Relaxed structures: Fm-3m Au(111) on Cmcm La3TaO7(110)

14 cells of Au(111) on 2 of La3TaO7(110), with [2-31] along [001]; the film is strained by +1.1% and +0.7% in the plane and −1.3% along its normal. The learned potential PET-MAD placed the film on the substrate, for up to three pairs of terminations. DFT then relaxed up to 6 Å on each side of the interface, with the rest of the substrate held and the rest of the film rigid, and the same atoms of each slab alone.

The interface (Au70La36O84Ta12), relaxed in r2SCAN+rVV10:
202
Lattice="0 7.7489 0 -13.4709 0 0 0 0 44.8" pbc="T T F"
O -11.168 1.428 6.671
O -4.432 1.428 6.671
La -12.294 0.002 7.679
La -5.559 0.002 7.679
La -9.464 2.03 7.931
La -2.728 2.03 7.931
O -7.25 1.352 8.312
O -0.514 1.352 8.312
O -10.121 7.594 8.714
O -3.386 7.594 8.714
O -9.819 4.165 8.823
O -3.084 4.165 8.823
O -10.868 1.977 10.145
O -4.133 1.977 10.145
O -12.438 7.422 10.176
O -5.702 7.422 10.176
O -12.45 4.251 10.34
O -5.714 4.251 10.34
La -7.663 5.769 10.365
La -0.927 5.769 10.365
Ta -10.497 0.011 10.62
Ta -3.762 0.011 10.62
La -6.824 1.972 10.63
La -0.088 1.972 10.63
Ta -10.549 3.9 10.571
Ta -3.813 3.9 10.571
O -8.585 0.261 11.017
O -1.85 0.261 11.017
O -10.226 5.852 11.016
O -3.49 5.852 11.016
O -8.544 3.628 11.079
O -1.809 3.628 11.079
O -10.893 0.291 12.522
O -4.158 0.291 12.522
O -10.804 3.633 12.545
O -4.069 3.633 12.545
O -7.34 5.842 12.571
O -0.605 5.842 12.571
O -7.106 1.937 12.985
O -0.371 1.937 12.985
La -11.779 5.812 13.18
La -5.043 5.812 13.18
La -8.416 0 13.636
La -1.681 0 13.636
La -8.416 3.875 13.636
La -1.681 3.875 13.636
La -11.789 1.937 14.092
La -5.054 1.937 14.092
O -9.726 5.812 14.287
O -2.991 5.812 14.287
O -9.511 1.937 14.606
O -2.776 1.937 14.606
O -12.675 4.141 14.822
O -5.939 4.141 14.822
O -12.675 7.482 14.822
O -5.939 7.482 14.822
O -13.321 1.937 16.353
O -6.585 1.937 16.353
O -8.247 4.141 16.377
O -1.511 4.141 16.377
O -8.247 7.482 16.377
O -1.511 7.482 16.377
La -10.105 5.812 16.591
La -3.369 5.812 16.591
Ta -13.048 0 16.758
Ta -6.312 0 16.758
Ta -13.048 3.875 16.758
Ta -6.312 3.875 16.758
La -9.255 1.937 16.924
La -2.52 1.937 16.924
O -11.113 0.267 17.139
O -4.378 0.267 17.139
O -11.113 3.608 17.139
O -4.378 3.608 17.139
O -12.775 5.812 17.163
O -6.039 5.812 17.163
O -13.421 0.267 18.694
O -6.685 0.267 18.694
O -13.421 3.608 18.694
O -6.685 3.608 18.694
O -9.849 5.812 18.909
O -3.113 5.812 18.909
O -9.633 1.937 19.229
O -2.898 1.937 19.229
La -7.571 5.812 19.423
La -0.835 5.812 19.423
La -10.944 0 19.879
La -4.208 0 19.879
La -10.944 3.875 19.879
La -4.208 3.875 19.879
La -7.581 1.937 20.336
La -0.846 1.937 20.336
O -12.299 5.754 20.584
O -5.562 5.757 20.586
O -12.022 1.966 20.948
O -5.288 1.967 20.953
O -8.56 7.513 20.976
O -1.824 7.509 20.98
O -8.441 4.181 21.059
O -1.708 4.175 21.054
O -10.834 7.478 22.355
O -4.098 7.481 22.366
O -9.132 1.971 22.546
O -2.397 1.965 22.552
O -10.78 4.103 22.568
O -4.042 4.101 22.567
Ta -8.877 3.875 22.948
Ta -2.142 3.87 22.942
La -12.579 5.808 22.89
La -5.84 5.811 22.894
Ta -8.829 7.74 22.933
Ta -2.093 7.735 22.942
O -6.938 0.356 23.198
O -0.201 0.353 23.204
La -11.682 1.818 23.165
La -4.952 1.821 23.171
O -6.933 3.516 23.427
O -0.19 3.509 23.415
O -1.755 5.844 23.378
O -8.496 5.854 23.379
O -2.973 0.247 24.643
O -9.729 0.269 24.625
O -9.209 3.819 24.895
O -2.458 3.799 24.89
O -12.168 5.272 25.207
O -5.401 5.261 25.197
La -3.269 5.943 25.68
La -10.015 5.975 25.667
La -0.29 3.791 25.837
La -7.042 3.837 25.858
O -1.474 5.294 27.048
O -8.146 5.452 26.954
Au -10.822 2.079 28.628
Au -5.95 0.62 28.679
Au -3.106 1.014 28.691
Au -0.185 1.643 28.676
Au -5.056 3.311 28.696
Au -2.225 3.724 28.742
Au -1.03 6.673 28.728
Au -11.667 7.086 28.676
Au -8.91 0.003 28.792
Au -7.917 2.646 28.824
Au -12.602 4.306 28.848
Au -9.842 4.789 28.796
Au -6.904 5.666 28.78
Au -4.108 6.081 28.809
Au -10.519 0.46 31.123
Au -7.581 0.983 31.137
Au -4.706 1.573 31.12
Au -1.843 2.125 31.075
Au -12.426 2.638 31.143
Au -9.542 3.19 31.123
Au -6.641 3.795 31.104
Au -3.759 4.338 31.103
Au -0.875 4.877 31.066
Au -11.453 5.46 31.135
Au -8.59 5.984 31.098
Au -5.703 6.561 31.118
Au -2.781 7.1 31.104
Au -13.396 7.646 31.066
Au -1.512 0.431 33.433
Au -12.096 0.984 33.433
Au -9.209 1.538 33.433
Au -6.323 2.091 33.433
Au -3.436 2.645 33.433
Au -0.549 3.198 33.433
Au -11.134 3.752 33.433
Au -8.247 4.305 33.433
Au -5.36 4.859 33.433
Au -2.474 5.412 33.433
Au -13.058 5.966 33.433
Au -10.171 6.519 33.433
Au -7.285 7.073 33.433
Au -4.398 7.626 33.433
Au -6.002 0.434 35.77
Au -3.115 0.988 35.77
Au -0.228 1.541 35.77
Au -10.813 2.095 35.77
Au -7.926 2.648 35.77
Au -5.04 3.202 35.77
Au -2.153 3.755 35.77
Au -12.737 4.309 35.77
Au -9.851 4.862 35.77
Au -6.964 5.416 35.77
Au -4.077 5.969 35.77
Au -1.191 6.523 35.77
Au -11.775 7.076 35.77
Au -8.888 7.63 35.77
Au -10.493 0.433 38.161
Au -7.606 0.987 38.161
Au -4.72 1.54 38.161
Au -1.833 2.094 38.161
Au -12.417 2.647 38.161
Au -9.531 3.201 38.161
Au -6.644 3.754 38.161
Au -3.757 4.308 38.161
Au -0.871 4.861 38.161
Au -11.455 5.415 38.161
Au -8.568 5.968 38.161
Au -5.682 6.522 38.161
Au -2.795 7.075 38.161
Au -13.38 7.629 38.161

The strained slab of Fm-3m Au(111) alone (Au70), relaxed in r2SCAN+rVV10:
70
Lattice="0 7.7489 0 -13.4709 0 0 0 0 23.04" pbc="T T F"
Au -6.177 0.335 6.852
Au -3.291 0.885 6.851
Au -0.404 1.44 6.852
Au -10.989 1.993 6.851
Au -8.101 2.549 6.852
Au -5.215 3.102 6.852
Au -2.329 3.653 6.852
Au -12.913 4.207 6.851
Au -10.026 4.761 6.852
Au -7.139 5.317 6.852
Au -4.251 5.868 6.851
Au -1.365 6.421 6.852
Au -11.95 6.975 6.851
Au -9.064 7.529 6.851
Au -10.669 0.321 9.207
Au -7.782 0.874 9.207
Au -4.895 1.429 9.207
Au -2.009 1.981 9.207
Au -12.593 2.535 9.207
Au -9.707 3.088 9.207
Au -6.82 3.642 9.207
Au -3.934 4.196 9.207
Au -1.047 4.748 9.207
Au -11.632 5.303 9.207
Au -8.745 5.856 9.207
Au -5.858 6.41 9.207
Au -2.971 6.963 9.207
Au -0.084 7.516 9.207
Au -1.682 0.313 11.524
Au -12.266 0.866 11.524
Au -9.38 1.42 11.524
Au -6.493 1.973 11.524
Au -3.607 2.527 11.524
Au -0.72 3.08 11.524
Au -11.304 3.634 11.524
Au -8.418 4.187 11.524
Au -5.531 4.741 11.524
Au -2.644 5.294 11.524
Au -13.229 5.848 11.524
Au -10.342 6.401 11.524
Au -7.455 6.955 11.524
Au -4.569 7.508 11.524
Au -6.173 0.317 13.862
Au -3.286 0.87 13.862
Au -0.399 1.424 13.862
Au -10.983 1.977 13.862
Au -8.097 2.531 13.862
Au -5.21 3.084 13.862
Au -2.324 3.638 13.862
Au -12.908 4.191 13.862
Au -10.021 4.745 13.862
Au -7.135 5.298 13.862
Au -4.248 5.852 13.862
Au -1.361 6.405 13.862
Au -11.946 6.959 13.862
Au -9.059 7.512 13.862
Au -10.664 0.316 16.253
Au -7.777 0.869 16.253
Au -4.89 1.423 16.253
Au -2.004 1.976 16.253
Au -12.588 2.53 16.253
Au -9.701 3.083 16.253
Au -6.815 3.637 16.253
Au -3.928 4.19 16.253
Au -1.042 4.744 16.253
Au -11.626 5.297 16.253
Au -8.739 5.851 16.253
Au -5.853 6.404 16.253
Au -2.966 6.958 16.253
Au -0.079 7.511 16.253

The interface (Au70La36O84Ta12), relaxed in r2SCAN+rVV10:
202
Lattice="0 7.7489 0 -13.4709 0 0 0 0 43.2" pbc="T T F"
La -12.542 7.46 6.516
La -5.806 7.46 6.516
O -7.102 5.897 6.804
O -0.366 5.897 6.804
O -7.123 1.553 7.006
O -0.387 1.553 7.006
La -9.271 2.221 7.049
La -2.535 2.221 7.049
O -10.286 0.122 7.316
O -3.55 0.122 7.316
O -10.578 4.067 7.384
O -3.842 4.067 7.384
O -12.449 7.399 8.936
O -5.714 7.399 8.936
La -7.648 5.717 8.989
La -0.913 5.717 8.989
O -10.97 1.979 9.057
O -4.234 1.979 9.057
O -8.654 3.411 9.109
O -1.919 3.411 9.109
Ta -10.513 0.047 9.316
Ta -3.777 0.047 9.316
Ta -10.69 3.961 9.279
Ta -3.955 3.961 9.279
La -6.746 1.91 9.397
La -0.011 1.91 9.397
O -12.562 4.203 9.514
O -5.826 4.203 9.514
O -8.613 0.313 9.585
O -1.878 0.313 9.585
O -10.191 5.848 9.609
O -3.456 5.848 9.609
O -10.864 0.252 11.235
O -4.128 0.252 11.235
O -10.579 3.675 11.288
O -3.843 3.675 11.288
O -7.368 5.85 11.387
O -0.632 5.85 11.387
O -7.106 1.937 11.734
O -0.371 1.937 11.734
La -11.779 5.812 11.928
La -5.043 5.812 11.928
La -8.416 0 12.385
La -1.681 0 12.385
La -8.416 3.875 12.385
La -1.681 3.875 12.385
La -11.789 1.937 12.841
La -5.054 1.937 12.841
O -9.726 5.812 13.036
O -2.991 5.812 13.036
O -9.511 1.937 13.355
O -2.776 1.937 13.355
O -12.675 4.141 13.57
O -5.939 4.141 13.57
O -12.675 7.482 13.57
O -5.939 7.482 13.57
O -13.321 1.937 15.101
O -6.585 1.937 15.101
O -8.247 4.141 15.125
O -1.511 4.141 15.125
O -8.247 7.482 15.125
O -1.511 7.482 15.125
La -10.105 5.812 15.34
La -3.369 5.812 15.34
Ta -13.048 0 15.506
Ta -6.312 0 15.506
Ta -13.048 3.875 15.506
Ta -6.312 3.875 15.506
La -9.255 1.937 15.672
La -2.52 1.937 15.672
O -11.113 0.267 15.887
O -4.378 0.267 15.887
O -11.113 3.608 15.887
O -4.378 3.608 15.887
O -12.775 5.812 15.911
O -6.039 5.812 15.911
O -13.421 0.267 17.442
O -6.685 0.267 17.442
O -13.421 3.608 17.442
O -6.685 3.608 17.442
O -9.849 5.812 17.658
O -3.113 5.812 17.658
O -9.633 1.937 17.977
O -2.898 1.937 17.977
La -7.571 5.812 18.172
La -0.835 5.812 18.172
La -10.944 0 18.628
La -4.208 0 18.628
La -10.944 3.875 18.628
La -4.208 3.875 18.628
La -7.581 1.937 19.084
La -0.846 1.937 19.084
O -12.311 5.745 19.333
O -5.547 5.76 19.327
O -12.016 1.968 19.686
O -5.281 1.974 19.67
O -8.6 7.496 19.694
O -1.852 7.532 19.7
O -8.495 4.174 19.79
O -1.729 4.159 19.836
O -10.841 7.458 21.084
O -9.154 1.954 21.307
O -10.788 4.102 21.345
O -4.049 7.408 21.257
O -2.386 1.967 21.366
O -4.004 4.145 21.51
La -12.573 5.804 21.619
La -5.887 5.828 21.615
Ta -8.843 7.721 21.642
Ta -8.879 3.86 21.682
Ta -2.127 3.87 21.709
Ta -2.053 7.73 21.68
O -6.97 0.32 21.83
O -0.146 0.341 21.858
La -11.671 1.788 21.896
La -4.966 1.782 22.076
O -6.931 3.548 22.067
O -8.532 5.838 22.115
O -1.673 5.834 22.064
O -0.141 3.455 22.163
O -9.743 0.195 23.372
O -2.72 0.21 23.472
O -9.167 3.801 23.655
O -2.277 3.922 23.752
O -5.454 5.475 23.941
O -12.107 5.282 23.973
O -5.534 2.017 24.331
La -10.002 5.899 24.313
La -3.346 5.97 24.284
La -6.854 3.632 24.484
La -0.157 3.594 24.497
O -13.155 1.767 25.966
Au -4.316 1.536 27.059
Au -12.788 7.528 27.07
Au -9.897 0.428 27.24
Au -7.098 0.988 27.209
Au -1.537 2.143 27.237
Au -8.029 5.974 27.195
Au -5.202 6.536 27.226
Au -11.685 2.781 27.252
Au -8.918 3.229 27.256
Au -3.289 4.355 27.256
Au -0.457 4.986 27.348
Au -10.891 5.464 27.344
Au -2.356 7.126 27.252
Au -6.082 3.793 27.468
Au -0.963 0.429 29.559
Au -11.591 0.961 29.553
Au -8.681 1.531 29.617
Au -5.79 2.035 29.628
Au -2.932 2.61 29.587
Au -0.035 3.168 29.565
Au -10.625 3.72 29.636
Au -12.54 5.993 29.624
Au -6.762 7.053 29.613
Au -3.884 7.645 29.602
Au -7.756 4.309 29.672
Au -4.807 4.876 29.684
Au -1.969 5.418 29.674
Au -9.625 6.536 29.659
Au -5.468 0.402 31.946
Au -2.582 0.955 31.946
Au -13.166 1.509 31.946
Au -10.279 2.062 31.946
Au -7.393 2.616 31.946
Au -4.506 3.169 31.946
Au -1.619 3.723 31.946
Au -12.204 4.276 31.946
Au -9.317 4.83 31.946
Au -6.43 5.383 31.946
Au -3.544 5.937 31.946
Au -0.657 6.49 31.946
Au -11.241 7.044 31.946
Au -8.355 7.597 31.946
Au -9.958 0.405 34.283
Au -7.072 0.959 34.283
Au -4.185 1.512 34.283
Au -1.298 2.066 34.283
Au -11.883 2.619 34.283
Au -8.996 3.173 34.283
Au -6.11 3.726 34.283
Au -3.223 4.28 34.283
Au -0.336 4.833 34.283
Au -10.921 5.387 34.283
Au -8.034 5.94 34.283
Au -5.147 6.494 34.283
Au -2.261 7.047 34.283
Au -12.845 7.601 34.283
Au -0.979 0.404 36.674
Au -11.563 0.958 36.674
Au -8.676 1.511 36.674
Au -5.79 2.065 36.674
Au -2.903 2.618 36.674
Au -0.016 3.172 36.674
Au -10.601 3.725 36.674
Au -7.714 4.279 36.674
Au -4.827 4.832 36.674
Au -1.941 5.386 36.674
Au -12.525 5.939 36.674
Au -9.638 6.493 36.674
Au -6.752 7.046 36.674
Au -3.865 7.6 36.674

The interface (Au70La36O84Ta12), relaxed in r2SCAN+rVV10:
202
Lattice="0 7.7489 0 -13.4709 0 0 0 0 46.08" pbc="T T F"
O -11.256 6.614 6.916
O -4.521 6.614 6.916
La -9.476 5.746 7.844
La -2.741 5.746 7.844
La -12.337 7.738 8.329
La -5.601 7.738 8.329
O -7.397 6.452 8.555
O -0.661 6.452 8.555
O -10.229 7.333 9.373
O -3.493 7.333 9.373
O -9.849 4.261 9.47
O -3.114 4.261 9.47
O -12.527 7.537 10.841
O -5.792 7.537 10.841
O -11 1.951 10.869
O -4.265 1.951 10.869
O -12.48 4.189 11.016
O -5.745 4.189 11.016
La -7.606 5.791 10.959
La -0.87 5.791 10.959
Ta -10.561 3.84 11.225
Ta -3.826 3.84 11.225
Ta -10.531 0.029 11.267
Ta -3.796 0.029 11.267
La -6.874 2.006 11.401
La -0.139 2.006 11.401
O -8.619 0.316 11.602
O -1.884 0.316 11.602
O -8.582 3.607 11.743
O -1.847 3.607 11.743
O -10.322 5.845 11.694
O -3.586 5.845 11.694
O -10.881 0.274 13.186
O -4.146 0.274 13.186
O -10.819 3.614 13.201
O -4.083 3.614 13.201
O -7.341 5.863 13.268
O -0.605 5.863 13.268
O -7.106 1.937 13.645
O -0.371 1.937 13.645
La -11.779 5.812 13.839
La -5.043 5.812 13.839
La -8.416 0 14.296
La -1.681 0 14.296
La -8.416 3.875 14.296
La -1.681 3.875 14.296
La -11.789 1.937 14.752
La -5.054 1.937 14.752
O -9.726 5.812 14.947
O -2.991 5.812 14.947
O -9.511 1.937 15.266
O -2.776 1.937 15.266
O -12.675 4.141 15.481
O -5.939 4.141 15.481
O -12.675 7.482 15.481
O -5.939 7.482 15.481
O -13.321 1.937 17.012
O -6.585 1.937 17.012
O -8.247 4.141 17.036
O -1.511 4.141 17.036
O -8.247 7.482 17.036
O -1.511 7.482 17.036
La -10.105 5.812 17.251
La -3.369 5.812 17.251
Ta -13.048 0 17.417
Ta -6.312 0 17.417
Ta -13.048 3.875 17.417
Ta -6.312 3.875 17.417
La -9.255 1.937 17.584
La -2.52 1.937 17.584
O -11.113 0.267 17.798
O -4.378 0.267 17.798
O -11.113 3.608 17.798
O -4.378 3.608 17.798
O -12.775 5.812 17.822
O -6.039 5.812 17.822
O -13.421 0.267 19.354
O -6.685 0.267 19.354
O -13.421 3.608 19.354
O -6.685 3.608 19.354
O -9.849 5.812 19.569
O -3.113 5.812 19.569
O -9.633 1.937 19.888
O -2.898 1.937 19.888
La -7.571 5.812 20.083
La -0.835 5.812 20.083
La -10.944 0 20.539
La -4.208 0 20.539
La -10.944 3.875 20.539
La -4.208 3.875 20.539
La -7.581 1.937 20.995
La -0.846 1.937 20.995
O -12.313 5.77 21.318
O -5.581 5.774 21.305
O -12.018 2.011 21.549
O -5.29 2.01 21.547
O -8.556 7.492 21.63
O -1.814 7.488 21.621
O -1.733 4.146 21.703
O -8.462 4.155 21.715
O -10.79 7.492 23.023
O -4.058 7.494 22.987
O -9.028 1.98 23.177
O -2.3 1.97 23.169
O -3.994 4.169 23.319
O -10.716 4.17 23.36
La -12.465 5.881 23.52
La -5.722 5.893 23.503
Ta -8.809 3.891 23.628
Ta -2.09 3.886 23.624
Ta -8.812 7.697 23.591
Ta -2.08 7.692 23.573
O -6.904 0.325 23.819
O -0.176 0.321 23.83
La -11.728 1.893 23.863
La -4.993 1.897 23.858
O -8.405 5.837 24.016
O -1.673 5.83 23.994
O -6.809 3.708 24.094
O -0.098 3.683 24.096
O -2.999 0.357 25.248
O -9.674 0.402 25.284
O -9.012 3.419 25.585
O -2.365 3.421 25.558
O -5.291 2.446 26.239
O -11.922 2.519 26.217
La -6.944 3.818 26.548
La -0.256 3.755 26.553
La -3.244 1.688 26.984
La -9.961 1.771 27.002
O -1.17 2.212 27.825
O -8.051 2.626 28.177
Au -11.2 5.814 29.68
Au -5.267 7.018 29.711
Au -13.039 0.295 29.805
Au -7.264 1.269 29.76
Au -12.036 3.07 29.788
Au -9.268 3.737 29.807
Au -3.405 4.798 29.751
Au -0.541 5.369 29.77
Au -8.262 6.38 29.789
Au -2.475 7.52 29.845
Au -4.464 2.053 29.903
Au -1.463 2.593 29.903
Au -6.209 4.359 29.857
Au -10.248 0.731 29.958
Au -8.875 1.983 32.134
Au -6.923 7.549 32.131
Au -4.061 0.347 32.189
Au -1.163 0.869 32.175
Au -11.793 1.45 32.201
Au -6.025 2.573 32.178
Au -3.072 3.111 32.17
Au -0.197 3.677 32.167
Au -10.779 4.2 32.157
Au -7.888 4.743 32.165
Au -4.984 5.341 32.217
Au -2.124 5.854 32.179
Au -12.692 6.413 32.189
Au -9.807 6.913 32.22
Au -8.533 0.314 34.501
Au -5.646 0.868 34.501
Au -2.759 1.421 34.501
Au -13.344 1.975 34.501
Au -10.457 2.528 34.501
Au -7.57 3.082 34.501
Au -4.684 3.635 34.501
Au -1.797 4.188 34.501
Au -12.381 4.742 34.501
Au -9.495 5.295 34.501
Au -6.608 5.849 34.501
Au -3.721 6.402 34.501
Au -0.835 6.956 34.501
Au -11.419 7.509 34.501
Au -13.023 0.318 36.839
Au -10.136 0.871 36.839
Au -7.25 1.425 36.839
Au -4.363 1.978 36.839
Au -1.476 2.532 36.839
Au -12.061 3.085 36.839
Au -9.174 3.639 36.839
Au -6.287 4.192 36.839
Au -3.401 4.746 36.839
Au -0.514 5.299 36.839
Au -11.098 5.853 36.839
Au -8.212 6.406 36.839
Au -5.325 6.96 36.839
Au -2.438 7.513 36.839
Au -4.043 0.317 39.229
Au -1.156 0.87 39.229
Au -11.741 1.424 39.229
Au -8.854 1.977 39.229
Au -5.967 2.531 39.229
Au -3.081 3.084 39.229
Au -0.194 3.638 39.229
Au -10.778 4.191 39.229
Au -7.892 4.745 39.229
Au -5.005 5.298 39.229
Au -2.119 5.852 39.229
Au -12.703 6.405 39.229
Au -9.816 6.959 39.229
Au -6.93 7.512 39.229
